Relaxed structures from a DFT study of these cases:
- the reaction O-H* + SiMe2(NMe2)2 → O-SiMe2(NMe2)* + HNMe2 (SiMe2(NMe2)2 = bis(dimethylamino)dimethylsilane) on amorphous SiO2 with 4.1 OH per nm²
- bis(dimethylamino)dimethylsilane adsorbed on amorphous SiO2 with 4.1 OH per nm²

They can include metastable forms and reference structures, such as a clean host or a free molecule. Learned potentials proposed many of the starting structures, and made any amorphous part.

A slab (C4H23NO60Si30), relaxed in r2SCAN+rVV10 with the first 34 atoms held:
118
Lattice="12.0481 0 0 -0.1842 12.0409 0 0 0 32.5" pbc="T T F"
H 6.495 8.504 6
H 1.397 2.37 6.221
H 5.891 4.253 6.189
H 11.44 11.547 6.236
O 0.269 11.59 6.618
O 0.771 2.226 6.933
O 8.161 3.645 7.092
H 10.634 4.226 7.212
Si 6.606 3.958 7.436
Si 6.571 8.685 7.449
Si 0.771 0.764 7.654
O 7.192 10.182 7.744
H 2.94 4.14 7.884
Si 9.444 3.98 8.027
O 5.941 2.668 8.148
O 7.549 7.546 8.092
O 5.076 8.57 8.086
O 2.237 0.405 8.21
O 6.488 5.182 8.481
O 9.145 0.083 8.704
O 11.695 0.874 8.784
O 9.067 5.368 8.81
O 3.884 10.753 8.875
O 9.703 2.679 8.951
Si 7.654 6.183 8.968
Si 7.948 10.878 9
Si 3.326 0.06 9.346
Si 10.2 1.178 9.301
Si 4.285 9.267 9.312
O 8.806 9.659 9.647
O 2.968 8.441 9.835
O 6.863 11.426 10.101
O 5.329 9.28 10.562
O 2.308 11.819 10.685
Si 3.015 4.292 9.328
O 3.024 5.889 9.456
O 4.469 1.162 9.656
Si 5.362 2.512 9.663
O 4.38 3.742 9.99
O 1.801 3.594 10.146
O 7.308 6.458 10.518
Si 2.859 7.019 10.563
O 6.529 2.611 10.789
O 10.346 1.097 10.901
Si 9.181 9.482 11.223
O 1.407 6.795 11.255
O 11.717 3.288 11.535
O 10.656 10.022 11.523
O 4.133 7.03 11.58
O 9.025 3.178 11.743
Si 1.285 3.311 11.656
O 9.003 7.967 11.741
Si 7.088 11.498 11.709
Si 10.438 2.372 11.908
Si 4.974 8.396 11.918
Si 7.596 2.438 11.998
Si 7.669 7.073 11.959
Si 1.995 0.281 12.137
O 7.954 0.864 12.058
O 8.142 10.35 12.105
O 1.939 1.919 12.214
O 0.314 11.801 12.369
O 6.402 7.937 12.527
O 1.686 4.579 12.627
Si 1.166 6.127 12.712
O 5.839 11.339 12.722
Si 11.387 10.618 12.836
O 3.991 9.248 12.873
O 7.991 5.924 13.034
O 11.695 6.156 13.294
O 2.741 11.608 13.261
O 10.726 1.849 13.395
O 0.189 9.355 13.394
O 7.065 2.801 13.482
O 1.926 7.179 13.709
O 10.326 11.274 13.892
Si 3.37 10.279 13.961
Si 1.135 8.469 14.362
Si 5.946 11.323 14.381
Si 10.294 0.752 14.506
Si 8.586 5.624 14.501
H 7.986 10.395 14.458
O 9.257 4.152 14.563
O 6.215 0.788 14.922
O 8.746 1.078 14.852
Si 7.355 1.935 14.859
Si 11.308 6.466 14.862
O 9.716 6.73 14.909
O 2.28 9.481 14.878
O 7.126 10.342 14.886
O 4.555 10.726 14.943
H 10.131 4.088 14.97
H 1.827 2.962 15.176
H 2.592 4.541 15.353
O 0.108 7.75 15.412
H 6.688 6.274 15.537
O 7.379 5.612 15.599
O 11.641 5.142 15.729
O 11.251 0.856 15.787
C 2.098 3.734 15.9
H 7.185 3.808 16.066
H 11.386 1.732 16.236
O 7.173 2.846 16.168
H 2.838 3.313 16.584
Si 0.615 4.386 16.793
H 9.867 4.066 17.319
N 11.718 3.045 17.401
H 1.609 6.453 17.696
H 1.362 1.869 17.861
H 9.788 2.439 17.987
C 10.391 3.349 17.951
C 1.06 5.608 18.116
C 0.398 2.134 18.294
H 11.876 1.211 18.419
H 0.168 6.008 18.605
H 1.689 5.152 18.884
H 10.453 3.762 18.967
H 0.562 2.573 19.287

A slab (C4H23NO60Si30), relaxed in r2SCAN+rVV10 with the first 34 atoms held:
118
Lattice="12.0481 0 0 -0.1842 12.0409 0 0 0 32.5" pbc="T T F"
H 6.495 8.504 6
H 1.397 2.37 6.221
H 5.891 4.253 6.189
H 11.44 11.547 6.236
O 0.269 11.59 6.618
O 0.771 2.226 6.933
O 8.161 3.645 7.092
H 10.634 4.226 7.212
Si 6.606 3.958 7.436
Si 6.571 8.685 7.449
Si 0.771 0.764 7.654
O 7.192 10.182 7.744
H 2.94 4.14 7.884
Si 9.444 3.98 8.027
O 5.941 2.668 8.148
O 7.549 7.546 8.092
O 5.076 8.57 8.086
O 2.237 0.405 8.21
O 6.488 5.182 8.481
O 9.145 0.083 8.704
O 11.695 0.874 8.784
O 9.067 5.368 8.81
O 3.884 10.753 8.875
O 9.703 2.679 8.951
Si 7.654 6.183 8.968
Si 7.948 10.878 9
Si 3.326 0.06 9.346
Si 10.2 1.178 9.301
Si 4.285 9.267 9.312
O 8.806 9.659 9.647
O 2.968 8.441 9.835
O 6.863 11.426 10.101
O 5.329 9.28 10.562
O 2.308 11.819 10.685
Si 3.014 4.292 9.327
O 3.021 5.889 9.457
O 4.469 1.162 9.656
Si 5.361 2.512 9.663
O 4.38 3.742 9.99
O 1.801 3.592 10.145
O 7.309 6.458 10.519
Si 2.859 7.019 10.564
O 6.528 2.612 10.789
O 10.346 1.096 10.901
Si 9.181 9.482 11.223
O 1.407 6.797 11.256
O 11.717 3.288 11.535
O 10.656 10.022 11.523
O 4.133 7.03 11.58
O 9.025 3.178 11.745
Si 1.284 3.31 11.657
O 9.002 7.968 11.741
Si 7.088 11.498 11.709
Si 10.438 2.372 11.909
Si 4.973 8.396 11.918
Si 7.595 2.438 11.998
Si 7.669 7.073 11.959
Si 1.996 0.281 12.137
O 7.953 0.864 12.058
O 8.143 10.351 12.105
O 1.939 1.919 12.215
O 0.315 11.8 12.369
O 6.402 7.936 12.528
O 1.685 4.58 12.626
Si 1.165 6.127 12.712
O 5.839 11.338 12.722
Si 11.388 10.617 12.836
O 3.991 9.247 12.873
O 7.992 5.925 13.035
O 11.694 6.157 13.293
O 2.741 11.607 13.262
O 10.727 1.847 13.394
O 0.189 9.353 13.395
O 7.064 2.801 13.482
O 1.926 7.177 13.711
O 10.328 11.272 13.894
Si 3.37 10.278 13.961
Si 1.136 8.468 14.363
Si 5.946 11.322 14.381
Si 10.293 0.751 14.506
Si 8.586 5.623 14.501
H 7.987 10.397 14.462
O 9.258 4.151 14.562
O 8.745 1.076 14.849
O 6.214 0.788 14.922
Si 7.355 1.934 14.858
Si 11.308 6.465 14.862
O 9.716 6.729 14.912
O 2.279 9.481 14.879
O 7.125 10.342 14.886
O 4.556 10.724 14.943
H 10.129 4.088 14.975
H 1.763 2.894 15.186
H 2.569 4.456 15.327
O 0.107 7.749 15.413
H 6.684 6.269 15.533
O 7.379 5.611 15.598
O 11.642 5.139 15.726
O 11.247 0.859 15.789
C 2.062 3.671 15.894
H 7.193 3.807 16.068
H 11.365 1.733 16.246
O 7.179 2.845 16.168
H 2.799 3.241 16.576
Si 0.603 4.368 16.791
H 9.854 4.12 17.319
N 11.678 3.053 17.412
H 1.653 6.415 17.68
H 1.293 1.841 17.887
C 10.354 3.385 17.95
H 9.727 2.49 17.973
C 1.081 5.587 18.105
C 0.337 2.137 18.318
H 11.791 1.231 18.457
H 0.2 6.013 18.59
H 1.698 5.119 18.875
H 10.416 3.789 18.969
H 0.513 2.587 19.304
